Relaxed surfaces of Ir2Te3Se3 (Fdd2)

Miller indices refer to the conventional cell with roughly a = 10.3 Å, b = 12.4 Å, c = 23.1 Å. A slab's termination, or an adsorbate's site, needn't be the most stable one. Unless it was free, the lattice is the bulk crystal's, which may come from another functional.

A (001) slab (8 Ir, 12 Se and 12 Te atoms), relaxed in r2SCAN+rVV10 with the first 10 atoms held:
32
Lattice="8.0821 0 0 -1.508 7.9402 0 0 0 24.0793" pbc="T T F"
Te 1.639 0.696 11.126
Te 4.935 7.244 11.126
Se 1.741 3.37 11.194
Se 4.833 4.57 11.194
Te 6.852 2.304 12.886
Te -0.277 5.636 12.886
Ir 0 0 13.111
Se 4.321 1.653 13.122
Ir 3.287 3.97 13.104
Se 2.253 6.287 13.122
Te 1.661 0.732 7.122
Te 4.913 7.208 7.122
Se 1.617 3.47 7.437
Se 4.957 4.47 7.437
Ir 4.041 0 7.636
Ir -0.754 3.97 7.836
Ir 0 0 9.098
Ir 3.287 3.97 9.309
Te 4.481 1.683 9.382
Se 7.086 2.248 9.38
Se -0.512 5.692 9.38
Te 2.093 6.257 9.382
Ir -0.754 3.97 14.818
Ir 4.041 0 14.963
Se 1.696 3.372 14.978
Se 4.878 4.568 14.978
Te 1.536 0.734 15.106
Te 5.038 7.206 15.106
Se 4.476 1.594 16.834
Te 6.92 2.218 16.791
Te -0.346 5.722 16.791
Se 2.098 6.346 16.834

A (100) slab (16 Ir, 24 Se and 24 Te atoms), relaxed in r2SCAN+rVV10:
64
Lattice="12.4506 0 0 -6.2253 11.4512 0 0 0 25.214" pbc="T T F"
Te 6.852 5.696 6.927
Se 0.593 5.738 7.219
Te 3.822 7.069 7.7
Se 4.037 4.271 7.79
Te 10.042 4.341 7.762
Se -2.226 7.123 7.857
Ir 6.078 7.289 8.948
Ir 6.134 4.134 8.984
Ir -0.175 4.159 9.039
Ir -0.133 7.295 9.05
Te -3.605 11.391 9.528
Se 8.778 0.097 9.738
Se 2.246 7.722 9.717
Se 8.47 3.866 9.782
Te 2.318 3.958 9.794
Te -3.938 7.384 9.829
Te 5.586 1.878 10.131
Se -0.825 2.05 10.105
Se -0.822 9.38 10.124
Te 5.573 9.581 10.068
Se -0.938 5.725 10.619
Te 5.193 5.734 10.715
Ir 3.209 9.573 11.231
Ir 3.202 1.971 11.26
Ir 9.407 2.017 11.29
Ir -3.052 9.376 11.274
Te 0.767 1.759 12.219
Te 0.789 9.582 12.239
Se 7.101 9.522 12.288
Se 7.133 2.034 12.361
Te 0.929 5.668 12.528
Se 10.162 0.058 12.58
Se 7.049 5.784 12.634
Te -2.184 11.394 12.686
Se 10.213 3.796 12.926
Se 4.021 7.759 12.853
Te 3.901 3.856 12.975
Te -2.345 7.485 12.995
Ir 0.061 3.65 13.94
Ir 6.295 7.742 13.924
Ir 6.322 3.848 13.983
Ir 0.089 7.697 13.954
Te 8.306 0.008 14.499
Se 2.175 -0.001 14.595
Se 2.29 3.654 15.09
Te 8.686 3.855 15.146
Te 2.473 7.604 15.083
Se -3.938 7.776 15.109
Te -0.825 1.658 15.385
Se 5.357 9.591 15.432
Te -0.794 9.684 15.42
Se 5.359 1.996 15.497
Se 5.666 5.823 15.476
Te -0.492 5.666 15.686
Ir 2.98 1.569 16.164
Ir -3.288 9.884 16.175
Ir 3.022 9.859 16.23
Ir 9.191 1.564 16.267
Se 0.887 1.397 17.357
Se 0.924 9.997 17.424
Te 6.935 1.343 17.514
Te 6.929 10.066 17.452
Se 3.706 0.012 17.995
Te 3.74 11.422 18.287

A (001) slab (8 Ir, 12 Se and 12 Te atoms), relaxed in r2SCAN+rVV10 with the first 10 atoms held:
32
Lattice="8.0821 0 0 -1.508 7.9402 0 0 0 24.0288" pbc="T T F"
Ir 3.287 3.97 10.887
Se 4.33 1.665 10.987
Se 2.244 6.275 10.987
Ir 0 0 11.053
Te 6.865 2.319 11.143
Te -0.29 5.621 11.143
Te 1.648 3.274 12.886
Te 4.926 4.666 12.886
Se 1.546 0.6 12.953
Se 5.029 7.341 12.953
Te 6.843 2.278 7.17
Te -0.269 5.663 7.17
Se 4.423 1.589 7.314
Se 2.151 6.351 7.314
Te 1.74 3.208 8.9
Te 4.835 4.732 8.9
Ir 4.041 0 9.217
Se 1.579 0.59 9.154
Ir -0.754 3.97 9.183
Se 4.995 7.35 9.154
Te 4.389 1.653 14.545
Te 2.185 6.288 14.545
Ir 0 0 14.848
Se 6.977 2.196 14.835
Se -0.403 5.744 14.835
Ir 3.287 3.97 14.905
Ir -0.754 3.97 16.257
Ir 4.041 0 16.358
Se 1.669 0.564 16.694
Se 4.905 7.376 16.694
Te 1.61 3.289 16.881
Te 4.964 4.652 16.881

A (103) slab (32 Ir, 48 Se and 48 Te atoms), relaxed in r2SCAN+rVV10 with the first 64 atoms held:
128
Lattice="12.4506 0 0 0 19.2413 0 0 0 24.9714" pbc="T T F"
Te 11.755 6.568 10.227
Te 3.808 16.189 10.227
Se 5.386 0.346 10.284
Te 10.156 3.455 10.344
Se 3.921 3.602 10.319
Se 5.387 6.817 10.337
Se 10.178 9.967 10.284
Te 5.407 13.075 10.344
Se 11.643 13.223 10.319
Se 10.176 16.438 10.337
Te 11.755 0.358 10.469
Te 3.808 9.979 10.469
Ir 0 9.014 10.864
Ir 3.113 18.635 10.864
Ir 3.113 5.903 10.993
Ir 9.338 5.907 10.998
Ir 6.225 9.114 10.998
Ir 0 15.523 10.993
Ir 6.225 15.527 10.998
Ir 9.338 18.734 10.998
Te 6.921 4.977 11.406
Te 8.643 14.597 11.406
Te 2.294 1.854 11.529
Te 0.819 11.475 11.529
Se 2.273 8.182 11.606
Se 0.84 17.802 11.606
Se 8.53 1.787 11.663
Se 0.838 5.009 11.676
Te 8.642 8.355 11.671
Se 7.033 11.408 11.663
Se 2.274 14.63 11.676
Te 6.921 17.976 11.671
Te 5.53 2.426 13.295
Te 10.033 12.047 13.295
Se 11.612 2.675 13.405
Se 3.952 5.824 13.351
Te 11.632 8.933 13.411
Se 5.417 9.081 13.386
Se 3.951 12.296 13.405
Se 11.611 15.445 13.351
Te 3.931 18.554 13.411
Se 10.146 18.702 13.386
Te 10.034 5.837 13.536
Te 5.53 15.457 13.536
Ir 6.225 4.872 13.931
Ir 9.338 14.493 13.931
Ir 3.113 1.765 14.065
Ir 9.338 1.761 14.06
Ir 0 4.971 14.065
Ir 0 11.385 14.065
Ir 6.225 11.381 14.06
Ir 3.113 14.592 14.065
Te 0.695 0.835 14.474
Te 2.417 10.455 14.474
Te 7.044 7.333 14.597
Te 8.519 16.953 14.597
Se 7.064 0.867 14.744
Se 8.498 4.04 14.673
Te 2.417 4.213 14.739
Se 0.808 7.265 14.731
Se 8.5 10.488 14.744
Se 7.065 13.66 14.673
Te 0.696 13.834 14.739
Se 2.305 16.886 14.731
Te 5.482 4.668 7.143
Te 10.081 14.289 7.143
Te 10.105 1.184 7.21
Se 11.532 4.571 7.187
Te 3.729 7.651 7.206
Te 5.458 10.804 7.21
Se 4.031 14.191 7.187
Te 11.835 17.271 7.206
Se 4.07 1.404 7.319
Se 11.493 11.024 7.319
Se 10.065 7.921 7.422
Se 5.498 17.542 7.422
Te 0.925 2.753 7.516
Te 2.188 12.374 7.516
Se 7.166 2.735 7.72
Se 8.397 12.355 7.72
Ir 9.474 3.618 7.913
Ir 6.09 13.239 7.913
Ir 0.004 0.446 8.039
Ir 3.316 3.661 8.023
Ir 3.109 10.067 8.039
Ir 12.247 13.282 8.023
Ir 6.271 0.545 8.134
Ir 9.292 10.166 8.134
Te 0.688 9.146 8.298
Te 2.425 18.767 8.298
Te 8.525 6.073 8.432
Te 7.038 15.694 8.432
Se 2.348 5.904 8.587
Se 7.043 9.219 8.602
Se 0.765 15.524 8.587
Se 8.52 18.839 8.602
Se 10.142 1.642 16.467
Te 5.446 4.686 16.524
Se 11.694 4.946 16.47
Se 5.422 11.263 16.467
Te 10.117 14.307 16.524
Se 3.869 14.566 16.47
Te 3.834 1.638 16.631
Te 3.874 7.869 16.567
Te 11.729 11.258 16.631
Te 11.69 17.49 16.567
Ir 12.415 0.75 16.864
Ir 3.148 10.371 16.864
Ir 6.239 0.688 16.957
Ir 6.355 7.144 17.02
Ir 0.143 7.245 17.021
Ir 9.324 10.309 16.957
Ir 9.209 16.764 17.02
Ir 2.97 16.866 17.021
Se 10.288 8.132 17.324
Se 5.276 17.753 17.324
Te 0.772 3.128 17.61
Te 2.341 12.749 17.61
Se 6.978 2.946 17.671
Se 0.947 9.495 17.683
Se 8.585 12.567 17.671
Se 2.166 19.116 17.683
Te 8.6 6.164 17.751
Te 6.956 9.536 17.792
Te 6.964 15.785 17.751
Te 8.608 19.156 17.792
Se 2.213 6.425 17.917
Se 0.9 16.046 17.917

A (011) slab (16 Ir, 24 Se and 24 Te atoms), relaxed in r2SCAN+rVV10 with the first 32 atoms held:
64
Lattice="10.3085 0 0 0 13.0339 0 0 0 24.8727" pbc="T T F"
Te 1.581 1.639 10.397
Se 6.602 1.703 10.42
Te 0.996 8.156 10.397
Se 6.284 8.22 10.42
Ir 0 3.773 10.626
Ir 5.154 3.768 10.623
Ir 2.577 10.29 10.626
Ir 7.731 10.285 10.623
Se 3.688 5.793 10.768
Se 9.198 12.31 10.768
Te 8.741 5.861 10.969
Te 4.144 12.378 10.969
Se 6.621 4.991 12.243
Te 1.567 5.197 12.192
Se 6.265 11.508 12.243
Te 1.01 11.714 12.192
Te 9.318 2.421 12.642
Se 4.029 2.697 12.629
Te 3.567 8.938 12.642
Se 8.856 9.214 12.629
Te 6.145 1.757 13.864
Te 6.741 8.274 13.864
Se 1.125 1.896 14.102
Se 1.452 8.413 14.102
Ir 7.731 3.817 14.192
Ir 5.154 10.334 14.192
Ir 2.577 3.963 14.272
Ir 0 10.48 14.272
Te 9.313 5.964 14.428
Te 3.573 12.481 14.428
Se 4.025 6.019 14.47
Se 8.861 12.536 14.47
Te 4.476 5.9 7.2
Te 8.409 12.417 7.2
Se 9.259 5.96 7.285
Se 3.626 12.477 7.285
Te 1.003 4.814 8.353
Te 1.574 11.331 8.353
Se 6.298 4.807 8.65
Se 6.588 11.324 8.65
Ir 10.207 0.275 8.865
Ir 5.169 0.352 8.939
Te 8.778 2.466 8.901
Ir 2.679 6.792 8.865
Ir 7.716 6.869 8.939
Te 4.107 8.983 8.901
Se 3.791 2.46 8.966
Se 9.095 8.977 8.966
Ir 0.037 0.838 15.918
Se 1.187 5.25 15.892
Te 6.221 5.152 15.939
Ir 2.54 7.355 15.918
Te 6.665 11.669 15.939
Se 1.39 11.767 15.892
Ir 5.201 0.825 15.986
Ir 7.684 7.342 15.986
Se 8.859 2.839 16.221
Se 4.026 9.356 16.221
Te 3.607 2.864 16.498
Te 9.279 9.381 16.498
Se 1.581 1.703 17.582
Te 6.984 1.777 17.643
Se 0.996 8.22 17.582
Te 5.902 8.294 17.643

A (102) slab (24 Ir, 36 Se and 36 Te atoms), relaxed in r2SCAN+rVV10 with the first 36 atoms held:
96
Lattice="12.4506 0 0 6.2253 15.4076 0 0 0 26.2484" pbc="T T F"
Se 11.611 6.095 10.991
Te 5.53 6.144 11.17
Te 13.146 10.857 11.169
Se 7.064 10.943 11.427
Te 10.033 2.754 11.612
Se 3.951 3.02 11.67
Ir 9.338 5.278 11.749
Ir 3.113 5.402 11.86
Te 8.519 7.821 11.911
Se 14.755 7.782 12.056
Te 17.857 15.133 12.346
Se 11.643 15.273 12.292
Ir 6.225 2.254 12.494
Ir 12.451 2.259 12.499
Se 7.065 4.61 12.641
Te 13.146 4.793 12.671
Se 10.178 12.075 12.906
Te 2.417 1.429 13.084
Te 16.259 12.124 13.085
Se 8.5 1.515 13.342
Te 11.755 8.734 13.527
Se 5.387 9 13.586
Ir 12.451 11.257 13.664
Ir 6.225 11.381 13.776
Te 13.269 13.801 13.826
Se 7.033 13.762 13.971
Se 3.921 5.845 14.207
Te 10.156 5.705 14.261
Ir 9.338 8.238 14.414
Ir 15.563 8.234 14.41
Se 14.724 10.589 14.557
Te 8.642 10.772 14.586
Se 5.386 2.647 14.821
Te 11.755 2.696 15
Te 6.921 7.409 14.999
Se 13.289 7.494 15.258
Se 5.253 9.698 7.367
Te 11.58 9.984 7.435
Te 3.842 6.269 7.81
Se 10.259 6.521 7.928
Te 14.918 11.3 7.975
Te 7.078 7.964 8.08
Se 13.306 7.994 8.138
Ir 15.615 8.74 8.103
Se 8.852 11.247 8.182
Ir 9.495 8.8 8.289
Te 5.442 3.2 8.522
Se 11.715 3.493 8.579
Ir 6.193 5.674 8.786
Ir 12.467 5.825 8.844
Te 3.817 0.045 9.022
Se 16.516 15.4 8.982
Te 8.622 4.832 9.221
Se 2.268 4.99 9.495
Te 5.555 12.265 9.695
Se 11.608 12.488 9.781
Te 0.821 1.896 9.938
Ir 6.176 14.76 9.974
Se 6.954 1.79 10.112
Ir 12.311 14.818 10.061
Te 3.953 9.156 10.466
Se 10.187 9.334 10.501
Te 14.832 14.178 10.541
Ir 15.589 11.641 10.587
Ir 9.366 11.666 10.6
Se 8.515 14.058 10.581
Ir 3.088 1.861 15.571
Te 10.062 14.728 15.596
Ir 9.304 1.985 15.679
Te 2.276 4.367 15.704
Se 16.387 14.992 15.678
Se 8.486 4.304 15.783
Se 5.452 11.82 16.139
Te 11.695 11.629 16.241
Ir 6.306 14.224 16.172
Ir 12.546 14.153 16.219
Se 0.826 1.117 16.41
Te 6.898 1.261 16.527
Se 3.939 8.636 16.787
Te 10.074 8.677 16.923
Te 14.858 13.51 17.17
Se 8.398 13.591 17.209
Ir 6.233 7.843 17.365
Ir 12.466 7.809 17.436
Te 7.018 10.305 17.624
Se 13.226 10.146 17.696
Se 10.01 2.449 18.047
Ir 9.271 4.832 17.971
Se 11.571 5.631 18.035
Ir 3.007 4.768 18.087
Te 5.421 5.537 18.114
Te 3.58 2.154 18.223
Se 8.447 7.128 18.288
Te 14.808 7.223 18.43
Se 7.236 3.82 18.767
Te 13.316 3.639 18.894
